Relaxed structures from a DFT study of these cases:
- an O vacancy with added Cl near the interface of orthorhombic Hf0.5Zr0.5O2(100) on amorphous SiO2
- an O vacancy near the interface of orthorhombic Hf0.5Zr0.5O2(100) on amorphous SiO2

They can include metastable forms and reference structures, such as a clean host or a free molecule. Learned potentials proposed many of the starting structures, and made any amorphous part.

A periodic cell (ClHf25O173Si37Zr25, net moment 1 μB), relaxed in r2SCAN:
261
Lattice="11.3069 0 0 0.0483 11.343 0 0 0 25.8547" pbc="T T T"
O 9.673 7.982 0.009
O 11.188 10.26 0.014
O 6.737 1.041 0.109
O 2.864 6.006 0.139
O 9.306 1.836 0.224
O 4.924 7.646 0.216
O 0.329 6.764 0.314
O 7.248 8.823 0.26
O 4.883 4.101 0.377
O 2.442 10.923 0.373
Zr 2.424 1.825 0.944
Zr 9.11 4.092 0.908
Hf 1.086 4.957 0.932
Hf 3.548 9.311 1.091
Zr 11.297 8.597 1.176
Hf 5.916 2.752 1.322
Zr 4.639 5.826 1.268
Zr 6.838 10.69 1.26
Hf 10.463 0.592 1.414
Hf 8.229 7.379 1.398
O 8.802 10.711 1.722
O 4.261 1.567 1.762
O 10.914 3.652 1.794
O 6.588 6.175 1.838
O 1.856 8.421 1.886
O 7.693 3.293 2.39
O 2.028 3.389 2.424
O 5.338 10.06 2.408
O 0.939 1.064 2.451
O 3.214 5.559 2.643
O 8.895 5.583 2.563
O 9.925 7.899 2.553
O 6.494 1.002 2.714
O 4.16 7.896 2.656
O 11.04 10.216 2.671
O 0.705 6.08 2.922
O 5.295 3.99 2.982
O 7.497 8.631 2.972
O 3.019 10.69 3.004
O 9.786 1.594 3.086
Zr 4.615 0.484 3.611
Zr 0.266 2.827 3.599
Zr 7.061 5.084 3.626
Zr 2.425 7.298 3.615
Zr 9.277 9.665 3.716
Hf 7.957 1.782 4
Hf 3.436 4.048 3.998
Hf 10.307 6.27 4.001
Hf 5.656 8.559 3.957
Hf 1.261 10.857 3.971
O 3.491 1.952 4.438
O 10.324 4.203 4.492
O 5.824 6.494 4.452
O 1.249 8.769 4.489
O 8.087 11.068 4.505
O 0.508 1.256 5.03
O 7.301 3.52 5.038
O 5.064 10.306 5.024
O 2.763 5.778 5.107
O 9.576 8.061 5.054
O 1.676 3.527 5.201
O 8.473 5.795 5.21
O 6.177 1.259 5.305
O 3.95 8.047 5.255
O 10.717 10.354 5.255
O 9.166 1.971 5.747
O 4.692 4.211 5.697
O 0.191 6.486 5.699
O 6.964 8.773 5.671
O 2.471 11.046 5.706
Zr 2.309 1.775 6.274
Zr 9.11 4.046 6.284
Zr 4.584 6.312 6.272
Zr 0.085 8.601 6.266
Zr 6.852 10.853 6.281
Hf 10.373 0.591 6.609
Hf 5.87 2.838 6.638
Hf 1.374 5.099 6.639
Hf 8.132 7.389 6.587
Hf 3.645 9.643 6.61
O 10.949 3.939 7.146
O 6.441 6.192 7.098
O 1.938 8.486 7.11
O 4.147 1.703 7.166
O 8.692 10.777 7.156
O 0.828 1.103 7.623
O 9.907 7.911 7.646
O 5.402 10.193 7.647
O 7.635 3.393 7.71
O 3.157 5.613 7.674
O 8.791 5.652 7.85
O 11.075 10.182 7.812
O 2.008 3.351 7.877
O 4.28 7.937 7.861
O 6.532 1.112 7.957
O 0.755 6.214 8.337
O 7.517 8.518 8.321
O 9.753 1.696 8.419
O 5.266 3.918 8.397
O 3.052 10.779 8.362
Zr 0.176 2.831 8.919
Zr 6.96 5.185 8.91
Zr 2.501 7.399 8.878
Zr 9.25 9.68 8.855
Zr 4.731 0.607 8.958
Hf 10.226 6.354 9.207
Hf 1.229 10.839 9.209
Hf 7.914 1.893 9.34
Hf 3.457 4 9.284
Hf 5.702 8.658 9.276
O 5.691 6.563 9.679
O 1.243 8.759 9.659
O 10.289 4.286 9.835
O 3.508 1.954 9.947
O 8.296 11.232 9.971
O 0.591 1.217 10.194
O 2.749 5.759 10.227
O 9.593 8.09 10.238
O 5.134 10.407 10.237
O 10.709 10.325 10.315
O 7.281 3.668 10.407
O 8.415 5.92 10.436
O 1.56 3.529 10.474
O 6.161 1.401 10.596
O 3.869 8.157 10.55
O 6.988 8.886 10.944
O 0.08 6.471 11.019
O 4.634 4.25 11.053
O 2.303 10.876 11.135
O 9.103 2.157 11.164
Zr 4.453 6.367 11.438
Zr 0.116 8.595 11.428
Zr 9.039 4.224 11.53
Hf 9.86 0.307 11.609
Zr 2.191 1.671 11.574
Zr 6.683 10.907 11.667
Hf 1.312 5.067 11.764
Hf 8.214 7.511 11.848
Hf 5.942 3.008 12.107
O 6.371 6.342 12.158
Hf 3.319 9.518 12.301
O 1.782 8.29 12.354
O 10.861 4.142 12.589
O 8.406 10.957 12.586
O 2.844 5.989 12.789
O 10.876 10.172 12.837
O 3.562 1.072 12.941
O 2.244 3.426 12.938
O 9.899 8.01 12.917
O 6.152 1.219 13.122
Cl 0.204 1.36 13.084
O 8.73 5.773 13.059
O 5.139 10.377 13.105
O 4.591 7.712 13.197
O 7.488 3.757 13.273
O 7.274 8.244 13.544
O 4.762 3.479 13.637
Si 6.077 7.211 13.576
Si 4.831 0.516 13.789
O 0.79 5.697 14.036
Si 10.283 9.188 13.985
Si 3.269 3.537 14.22
Si 10.993 4.463 14.219
Si 7.741 5.125 14.2
O 2.686 9.909 14.181
Si 2.353 6.161 14.362
O 6.398 5.984 14.619
O 0.268 8.735 14.829
O 0.244 3.164 14.992
O 3.071 4.927 15.076
O 9.146 9.568 15.069
O 2.468 7.489 15.229
Si 1.829 9.003 15.187
O 4.796 0.71 15.411
O 2.935 2.426 15.369
O 8.537 5.064 15.621
O 0.43 0.516 15.974
Si 11.288 2.06 16.152
Si 4.127 1.909 16.325
O 9.676 1.983 16.414
O 9.516 7.413 16.523
O 5.122 3.189 16.554
Si 9.182 9.013 16.603
O 1.714 9.676 16.678
Si 9.361 5.831 16.809
O 10.78 5.059 17.053
Si 0.5 10.671 17.106
O 10.392 9.857 17.302
O 0.701 2.755 17.427
O 7.544 3.085 17.393
O 7.751 9.204 17.389
O 3.64 1.487 17.828
Si 8.845 2.249 17.779
Si 6.078 3.586 17.795
Si 11.14 3.897 18.17
O 6.132 5.162 18.213
O 8.675 5.613 18.233
O 0.69 0.119 18.502
O 8.402 0.872 18.489
O 9.812 3.141 18.74
Si 7.06 8.981 18.867
O 5.574 2.723 19.066
Si 7.34 5.865 19.074
O 5.448 9.102 19.165
Si 4.214 1.879 19.315
O 7.311 7.451 19.287
O 0.704 4.456 19.365
O 1.386 6.976 19.718
O 7.767 10.057 19.847
Si 8.503 0.121 19.916
O 0.615 9.423 19.982
Si 0.314 10.993 19.988
O 4.599 0.528 20.09
O 10.073 11.203 20.299
O 3.291 2.714 20.378
Si 1.217 5.526 20.414
O 7.484 5.167 20.51
O 3.114 8.836 20.5
Si 1.583 8.322 20.595
Si 4.727 8.852 20.619
O 2.661 5.147 20.993
O 1.064 0.456 21.117
O 7.921 1.081 21.063
O 5.109 4.373 21.213
O 5.216 7.485 21.346
Si 3.593 3.929 21.443
Si 4.697 0.2 21.679
O 0.185 5.621 21.656
O 5.173 9.996 21.682
Si 6.588 4.671 21.753
O 1.029 8.049 22.102
O 7.262 3.333 22.327
O 3.298 0.399 22.408
Si 7.249 1.73 22.355
O 5.745 1.155 22.451
Si 1.726 0.655 22.561
Si 0.432 6.712 22.831
O 6.462 5.807 22.898
Si 5.446 7.069 22.9
O 3.414 3.674 23.04
O 1.428 2.137 23.142
O 4.055 6.741 23.633
O 8.085 1.364 23.706
O 10.377 6.813 23.683
O 6.154 8.267 23.747
O 1.233 10.925 23.66
O 1.592 6.276 23.847
Si 2.536 2.85 24.13
Si 2.807 6.98 24.67
O 3.331 1.729 24.964
Si 7.931 1.87 25.217
O 2.629 8.5 25.187
Si 1.142 11.093 25.249
Si 10.181 6.44 25.264
Si 5.863 8.683 25.262
O 1.881 3.579 25.476
O 10.684 4.788 25.493
O 7.448 3.375 25.589
O 5.194 10.107 25.652
O 0.595 1.22 25.772
O 8.636 5.885 25.803

A periodic cell (ClHf25O173Si37Zr25, charge +2, net moment 1 μB), relaxed in HSE06:
261
Lattice="11.3069 0 0 0.0483 11.343 0 0 0 25.8547" pbc="T T T"
O 9.673 7.977 0.003
O 11.197 10.254 0.048
O 6.739 1.053 0.159
O 2.85 6.003 0.167
O 4.938 7.659 0.232
O 9.31 1.863 0.265
O 0.315 6.76 0.316
O 7.255 8.838 0.25
O 4.901 4.126 0.394
O 2.446 10.926 0.375
Zr 2.42 1.822 0.928
Zr 9.111 4.098 0.913
Hf 1.075 4.949 0.908
Hf 3.552 9.298 1.048
Zr 11.29 8.581 1.174
Hf 5.921 2.767 1.331
Zr 4.642 5.84 1.258
Zr 6.835 10.684 1.255
Hf 10.464 0.589 1.415
Hf 8.223 7.389 1.382
O 8.794 10.731 1.743
O 4.249 1.605 1.773
O 10.902 3.699 1.829
O 6.578 6.202 1.865
O 1.847 8.456 1.891
O 7.694 3.317 2.405
O 2.021 3.406 2.423
O 5.329 10.09 2.396
O 0.932 1.083 2.454
O 9.909 7.916 2.543
O 8.884 5.6 2.577
O 6.49 1.014 2.728
O 3.242 5.587 2.656
O 4.151 7.925 2.65
O 11.028 10.219 2.689
O 0.718 6.135 2.931
O 5.309 4.014 2.998
O 7.495 8.682 2.953
O 3.019 10.737 3.019
O 9.802 1.62 3.094
Zr 4.6 0.506 3.58
Zr 0.267 2.836 3.581
Zr 7.059 5.104 3.612
Zr 2.417 7.317 3.581
Zr 9.266 9.682 3.691
Hf 5.651 8.589 3.926
Hf 7.965 1.803 3.982
Hf 3.439 4.068 3.98
Hf 10.309 6.289 3.981
Hf 1.26 10.873 3.959
O 3.51 1.982 4.449
O 10.358 4.234 4.514
O 5.854 6.534 4.471
O 1.272 8.79 4.507
O 8.13 11.101 4.521
O 0.519 1.277 5.03
O 7.326 3.549 5.039
O 9.59 8.085 5.031
O 5.079 10.338 5.002
O 2.769 5.807 5.103
O 1.687 3.548 5.205
O 8.483 5.816 5.211
O 3.964 8.072 5.248
O 6.211 1.285 5.309
O 10.734 10.366 5.293
O 6.992 8.827 5.642
O 4.716 4.264 5.688
O 0.192 6.529 5.705
O 2.485 11.093 5.692
O 9.189 2.016 5.753
Zr 2.317 1.795 6.236
Zr 4.602 6.335 6.223
Zr 0.086 8.615 6.241
Zr 6.878 10.877 6.237
Zr 9.136 4.07 6.25
Hf 8.14 7.432 6.539
Hf 10.377 0.619 6.597
Hf 5.903 2.878 6.597
Hf 1.383 5.133 6.607
Hf 3.653 9.678 6.557
O 4.164 1.771 7.136
O 6.44 6.275 7.121
O 1.926 8.561 7.123
O 10.955 4.01 7.177
O 8.689 10.839 7.178
O 0.834 1.14 7.613
O 9.9 7.964 7.614
O 5.407 10.235 7.601
O 7.654 3.451 7.707
O 3.168 5.66 7.657
O 8.79 5.691 7.832
O 4.274 7.986 7.845
O 6.552 1.169 7.946
O 2.01 3.398 7.874
O 11.029 10.243 7.912
O 0.781 6.29 8.338
O 7.536 8.595 8.292
O 3.058 10.838 8.318
O 9.783 1.799 8.428
O 5.317 3.987 8.377
Zr 4.744 0.635 8.848
Zr 2.516 7.455 8.815
Zr 0.201 2.864 8.888
Zr 6.968 5.244 8.876
Zr 9.214 9.756 8.877
Hf 10.21 6.418 9.113
Hf 3.502 4.048 9.204
Hf 5.716 8.691 9.218
Hf 1.243 10.87 9.184
Hf 7.928 1.974 9.304
O 5.692 6.607 9.695
O 1.275 8.81 9.671
O 3.599 2.001 9.837
O 10.443 4.38 9.889
O 8.326 0.006 9.961
O 0.632 1.254 10.179
O 2.762 5.811 10.182
O 9.623 8.149 10.173
O 5.179 10.461 10.169
O 7.345 3.749 10.417
O 8.454 5.994 10.403
O 1.707 3.502 10.506
O 6.193 1.49 10.58
O 3.881 8.181 10.572
O 10.787 10.385 10.563
O 7.014 8.98 10.855
O 4.636 4.306 11.03
O 0.038 6.555 11.018
O 2.514 10.948 11.047
O 9.16 2.268 11.194
Zr 2.349 1.615 11.422
Zr 4.463 6.393 11.433
Zr 0.135 8.57 11.368
Zr 9.095 4.354 11.524
Hf 1.297 5.145 11.54
Zr 6.614 11.011 11.572
Hf 9.887 0.488 11.667
Hf 8.216 7.652 11.794
Hf 5.998 3.12 12.085
O 6.391 6.392 12.143
Hf 3.388 9.519 12.286
O 1.732 8.468 12.38
O 8.37 10.875 12.412
O 10.979 4.102 12.535
O 2.64 6.064 12.754
O 9.839 8.634 12.77
O 3.671 1.348 12.886
O 8.874 5.96 13.007
O 5.12 10.541 13.027
Cl 0.651 0.927 13.068
O 6.223 1.339 13.115
O 7.586 3.929 13.2
O 4.592 7.697 13.204
O 1.991 3.588 13.325
O 7.235 8.361 13.441
O 4.734 3.673 13.571
Si 6.115 7.254 13.559
O 9.877 11.157 13.672
Si 4.87 0.671 13.76
Si 0.46 3.961 13.947
Si 9.982 9.564 14.117
O 2.772 10.009 14.148
Si 7.92 5.262 14.166
Si 3.363 3.735 14.365
O 0.71 5.512 14.379
Si 2.21 6.218 14.366
O 6.58 6.1 14.623
O 0.192 9.304 14.558
O 11.141 2.909 14.915
O 3.205 5.182 15.088
O 2.164 7.62 15.074
Si 1.743 9.193 15.066
O 8.915 9.342 15.27
O 4.783 0.825 15.37
O 2.976 2.603 15.449
O 8.795 5.088 15.508
O 0.322 0.431 15.993
Si 11.078 1.919 16.201
Si 4.148 1.971 16.375
O 9.511 1.784 16.537
O 5.133 3.248 16.595
O 1.667 9.665 16.62
O 9.689 7.344 16.666
Si 9.175 8.873 16.794
Si 9.446 5.767 16.858
Si 0.468 10.617 17.146
O 10.804 4.969 17.19
O 0.598 2.663 17.364
O 10.376 9.804 17.358
O 7.529 3.128 17.453
O 7.775 9.02 17.6
O 3.662 1.482 17.84
Si 8.731 2.179 17.894
Si 6.064 3.619 17.869
Si 11.113 3.765 18.243
O 8.593 5.58 18.188
O 6.087 5.179 18.314
O 0.716 0.059 18.523
O 8.189 0.848 18.608
O 9.777 3.026 18.806
O 5.566 2.705 19.096
Si 7.051 8.861 19.058
Si 7.349 5.804 19.163
O 5.43 8.959 19.227
Si 4.221 1.85 19.346
O 0.712 4.245 19.447
O 7.355 7.359 19.541
O 1.227 6.843 19.689
Si 8.436 0.061 19.997
O 0.565 9.343 19.954
O 7.686 10.005 20.003
Si 0.28 10.914 19.99
O 4.613 0.497 20.107
O 10.032 11.128 20.207
O 3.284 2.684 20.384
Si 1.178 5.406 20.428
O 3.037 8.652 20.413
O 7.518 4.99 20.538
Si 1.495 8.196 20.538
Si 4.628 8.728 20.636
O 2.664 5.129 20.959
O 0.987 0.37 21.149
O 7.986 1.029 21.182
O 5.098 4.338 21.251
Si 3.577 3.909 21.439
O 5.141 7.395 21.394
Si 4.652 0.129 21.69
O 0.192 5.489 21.709
O 4.987 9.898 21.695
Si 6.584 4.588 21.792
O 0.97 7.957 22.057
O 3.256 0.436 22.387
Si 7.227 1.639 22.433
O 7.173 3.24 22.421
O 5.759 0.983 22.493
Si 1.681 0.622 22.565
Si 0.415 6.638 22.829
O 6.486 5.762 22.903
Si 5.447 7.002 22.929
O 3.346 3.65 23.026
O 1.366 2.096 23.157
O 4.083 6.665 23.708
O 10.363 6.766 23.682
O 6.155 8.223 23.749
O 1.233 10.888 23.681
O 8.081 1.307 23.778
O 1.588 6.27 23.861
Si 2.484 2.824 24.114
Si 2.807 6.953 24.678
O 3.296 1.727 24.964
O 2.648 8.478 25.188
Si 5.874 8.68 25.248
Si 7.935 1.87 25.259
Si 10.171 6.433 25.263
Si 1.141 11.084 25.259
O 1.853 3.562 25.474
O 10.668 4.782 25.506
O 7.452 3.375 25.619
O 5.208 10.104 25.642
O 0.589 1.206 25.785
O 8.633 5.883 25.825

A periodic cell (ClHf25O173Si37Zr25, charge +1), relaxed in HSE06:
261
Lattice="11.3069 0 0 0.0483 11.343 0 0 0 25.8547" pbc="T T T"
O 9.68 7.975 0.028
O 11.197 10.247 0.049
O 6.741 1.056 0.167
O 2.872 6.001 0.15
O 4.947 7.649 0.238
O 9.308 1.867 0.272
O 0.335 6.767 0.326
O 7.26 8.836 0.271
O 4.898 4.124 0.407
O 2.443 10.921 0.379
Zr 9.116 4.104 0.937
Hf 1.091 4.96 0.941
Zr 2.414 1.816 0.951
Hf 3.554 9.3 1.072
Zr 11.294 8.583 1.195
Zr 4.642 5.837 1.278
Zr 6.833 10.686 1.273
Hf 10.46 0.586 1.426
Hf 5.914 2.768 1.352
Hf 8.225 7.383 1.405
O 4.245 1.6 1.787
O 10.909 3.697 1.84
O 8.79 10.728 1.753
O 6.581 6.192 1.876
O 1.855 8.445 1.899
O 7.69 3.31 2.423
O 2.017 3.389 2.446
O 5.332 10.075 2.412
O 0.928 1.075 2.457
O 3.212 5.57 2.647
O 8.883 5.594 2.591
O 9.912 7.911 2.564
O 6.481 1.009 2.739
O 4.153 7.906 2.666
O 11.03 10.214 2.685
O 0.71 6.128 2.94
O 5.299 4.017 3.008
O 7.495 8.663 2.975
O 3.02 10.727 3.016
O 9.795 1.615 3.099
Zr 4.6 0.493 3.603
Zr 0.26 2.831 3.602
Zr 7.055 5.097 3.638
Zr 2.419 7.304 3.604
Zr 9.267 9.675 3.71
Hf 7.956 1.795 4.003
Hf 3.432 4.059 4.001
Hf 10.305 6.281 4.008
Hf 5.653 8.571 3.954
Hf 1.26 10.864 3.967
O 3.512 1.971 4.463
O 10.352 4.226 4.525
O 5.845 6.516 4.484
O 1.269 8.782 4.508
O 8.112 11.088 4.527
O 0.518 1.263 5.023
O 5.073 10.323 5.019
O 7.312 3.539 5.054
O 2.765 5.793 5.109
O 9.581 8.075 5.056
O 1.685 3.53 5.224
O 8.478 5.805 5.227
O 6.198 1.273 5.325
O 3.963 8.055 5.27
O 10.72 10.359 5.255
O 9.182 2.009 5.75
O 4.704 4.246 5.706
O 0.194 6.515 5.712
O 6.979 8.806 5.669
O 2.487 11.074 5.701
Zr 0.083 8.611 6.245
Zr 2.318 1.778 6.261
Zr 9.12 4.06 6.28
Zr 4.585 6.318 6.265
Zr 6.859 10.866 6.265
Hf 10.372 0.607 6.583
Hf 5.883 2.86 6.631
Hf 1.371 5.114 6.637
Hf 8.122 7.407 6.577
Hf 3.655 9.659 6.593
O 6.43 6.236 7.132
O 1.927 8.54 7.128
O 4.146 1.757 7.179
O 10.943 3.977 7.182
O 8.682 10.824 7.174
O 0.82 1.121 7.588
O 9.895 7.944 7.641
O 5.407 10.217 7.628
O 7.644 3.42 7.72
O 3.155 5.636 7.668
O 11.056 10.196 7.796
O 1.993 3.371 7.909
O 8.784 5.671 7.852
O 4.267 7.968 7.883
O 6.535 1.141 7.962
O 0.765 6.263 8.337
O 7.519 8.557 8.328
O 3.065 10.82 8.34
O 9.772 1.744 8.423
O 5.294 3.955 8.403
Zr 9.241 9.716 8.842
Zr 4.748 0.607 8.915
Zr 0.182 2.837 8.913
Zr 6.962 5.208 8.908
Zr 2.489 7.439 8.852
Hf 1.222 10.828 9.136
Hf 10.209 6.413 9.168
Hf 7.92 1.919 9.332
Hf 3.483 3.997 9.261
Hf 5.71 8.668 9.283
O 5.706 6.584 9.722
O 1.242 8.788 9.668
O 3.575 1.954 9.937
O 10.438 4.357 9.902
O 8.315 11.262 9.992
O 0.662 1.214 10.121
O 2.76 5.784 10.192
O 9.566 8.14 10.228
O 5.155 10.434 10.206
O 10.709 10.377 10.303
O 7.324 3.695 10.417
O 8.451 5.923 10.414
O 6.199 1.433 10.612
O 1.666 3.493 10.557
O 3.869 8.151 10.592
O 4.63 4.277 11.043
O 0.055 6.579 10.973
O 6.972 8.92 10.97
O 9.174 2.209 11.137
O 2.357 10.878 11.102
Zr 0.057 8.672 11.416
Zr 2.237 1.559 11.474
Zr 9.092 4.251 11.526
Zr 4.446 6.359 11.459
Hf 9.792 0.33 11.604
Hf 1.273 5.183 11.561
Zr 6.634 10.938 11.679
Hf 8.188 7.51 11.837
Hf 5.962 3.04 12.087
O 6.362 6.286 12.174
O 1.706 8.339 12.345
Hf 3.294 9.475 12.298
O 10.963 4.213 12.596
O 8.326 11.076 12.611
O 2.677 6.002 12.79
O 10.766 10.212 12.836
O 9.869 8.037 12.896
O 3.466 1.16 12.985
Cl 0.284 1.329 13.021
O 8.765 5.76 12.993
O 6.052 1.266 13.123
O 5.061 10.43 13.074
O 4.588 7.609 13.24
O 7.529 3.741 13.252
O 1.955 3.578 13.383
O 4.655 3.518 13.547
O 7.247 8.207 13.535
Si 6.093 7.132 13.606
Si 4.741 0.554 13.791
Si 0.451 4.025 13.999
Si 10.229 9.198 13.994
Si 7.849 5.095 14.178
O 2.668 9.933 14.16
Si 3.324 3.649 14.387
Si 2.311 6.178 14.419
O 0.775 5.559 14.453
O 6.51 5.931 14.644
O 0.243 8.79 14.801
O 11.115 3.047 15.036
O 3.266 5.092 15.122
O 9.1 9.539 15.09
O 2.436 7.543 15.205
Si 1.801 9.043 15.17
O 4.702 0.718 15.411
O 2.919 2.532 15.486
O 8.778 5.012 15.498
O 0.343 0.464 15.975
Si 11.097 1.953 16.235
Si 4.102 1.896 16.389
O 9.531 7.39 16.511
O 9.532 1.772 16.573
O 5.114 3.162 16.563
Si 9.163 8.973 16.624
O 1.701 9.683 16.667
Si 9.41 5.805 16.787
Si 0.469 10.632 17.121
O 10.799 5.07 17.18
O 10.374 9.811 17.318
O 0.587 2.707 17.417
O 7.508 3.122 17.425
O 7.744 9.155 17.426
Si 6.035 3.599 17.819
O 3.629 1.462 17.878
Si 8.735 2.223 17.899
O 8.567 5.593 18.121
Si 11.095 3.856 18.229
O 6.046 5.173 18.219
O 0.69 0.084 18.504
O 8.198 0.912 18.65
O 9.752 3.124 18.791
Si 7.046 8.935 18.902
Si 7.298 5.838 19.049
O 5.536 2.737 19.084
O 5.435 9.068 19.188
O 7.295 7.41 19.325
Si 4.204 1.871 19.362
O 0.696 4.34 19.433
O 1.31 6.91 19.714
O 7.753 9.988 19.898
Si 8.455 0.064 19.995
O 0.603 9.388 19.974
Si 0.296 10.954 19.986
O 4.624 0.534 20.134
O 10.052 11.171 20.234
O 3.27 2.697 20.41
Si 1.191 5.468 20.434
O 7.46 5.09 20.463
O 3.087 8.743 20.466
Si 1.549 8.262 20.573
Si 4.691 8.811 20.628
O 2.655 5.138 20.99
O 1.012 0.416 21.139
O 7.945 0.944 21.222
O 5.089 4.349 21.259
O 5.204 7.463 21.369
Si 3.57 3.92 21.465
Si 4.672 0.177 21.717
Si 6.588 4.632 21.739
O 0.185 5.567 21.696
O 5.088 9.961 21.701
O 1 8.012 22.084
O 7.241 3.283 22.311
O 3.261 0.411 22.409
Si 7.227 1.683 22.425
O 5.728 1.097 22.52
Si 1.688 0.635 22.572
Si 0.431 6.686 22.841
O 6.499 5.789 22.869
Si 5.47 7.04 22.908
O 3.356 3.663 23.055
O 1.383 2.11 23.167
O 4.095 6.703 23.67
O 10.383 6.793 23.704
O 1.219 10.903 23.681
O 8.07 1.374 23.778
O 6.176 8.237 23.763
O 1.607 6.288 23.854
Si 2.493 2.831 24.141
Si 2.831 6.965 24.674
O 3.299 1.725 24.982
O 2.669 8.485 25.192
Si 7.93 1.888 25.276
Si 10.186 6.437 25.283
Si 5.881 8.678 25.266
Si 1.138 11.084 25.265
O 1.859 3.562 25.501
O 10.68 4.791 25.528
O 7.447 3.389 25.644
O 5.214 10.101 25.658
O 0.586 1.205 25.791
O 8.643 5.884 25.836
